Relaxed crystal structures

CuS (P-3m1), relaxed in r2SCAN+rVV10:
{"group": "P-3m1", "cell": {"a": 3.741, "c": 5.332}, "sites": [["Cu", "2d", "1/3", "2/3", 0.318], ["S", "2c", 0, 0, 0.2106]]}

Na2Cu4S3 (P-31m), relaxed in r2SCAN+rVV10:
{"group": "P-31m", "cell": {"a": 6.774, "c": 7.927}, "sites": [["Na", "2c", "1/3", "2/3", 0], ["Na", "2d", "1/3", "2/3", 0.5], ["Cu", "2e", 0, 0, 0.1556], ["Cu", "6k", 0.6664, 0, 0.2509], ["S", "6k", 0.3373, 0, 0.2527]]}

Cu2HgS2 (C2/m), relaxed in r2SCAN+rVV10:
{"group": "C2/m", "cell": {"a": 6.023, "b": 5.411, "c": 6.086, "beta": 94.15}, "sites": [["Hg", "2a", 0, 0, 0], ["Cu", "4f", 0.25, 0.25, 0.5], ["S", "4i", 0.3321, 0, 0.2405]]}

Cu2CdS2 (C222), relaxed in r2SCAN:
{"group": "C222", "cell": {"a": 5.139, "b": 6.727, "c": 6.196}, "sites": [["Cu", "4g", 0, 0.1907, 0], ["Cd", "2c", 0.5, 0, 0.5], ["S", "4k", 0.25, 0.25, 0.7295]]}

CaCu2S2 (Pnnm), relaxed in r2SCAN:
{"group": "Pnnm", "cell": {"a": 6.116, "b": 7.57, "c": 3.899}, "sites": [["Ca", "2a", 0, 0, 0], ["Cu", "4g", 0.5398, 0.1725, 0], ["S", "4g", 0.2295, 0.3357, 0]]}

BaCu2S2 (Fmmm), relaxed in r2SCAN:
{"group": "Fmmm", "cell": {"a": 5.488, "b": 5.889, "c": 13.478}, "sites": [["Ba", "4a", 0, 0, 0], ["Cu", "8d", 0.25, 0, 0.25], ["S", "8i", 0, 0, 0.3745]]}

RaCu2S2 (Fmmm), relaxed in r2SCAN:
{"group": "Fmmm", "cell": {"a": 5.635, "b": 6.016, "c": 13.521}, "sites": [["Ra", "4a", 0, 0, 0], ["Cu", "8d", 0.25, 0, 0.25], ["S", "8i", 0, 0, 0.3716]]}

SrCu2S2 (Fmmm), relaxed in r2SCAN:
{"group": "Fmmm", "cell": {"a": 5.277, "b": 5.625, "c": 13.367}, "sites": [["Sr", "4a", 0, 0, 0], ["Cu", "8d", 0.25, 0, 0.25], ["S", "8i", 0, 0, 0.3798]]}
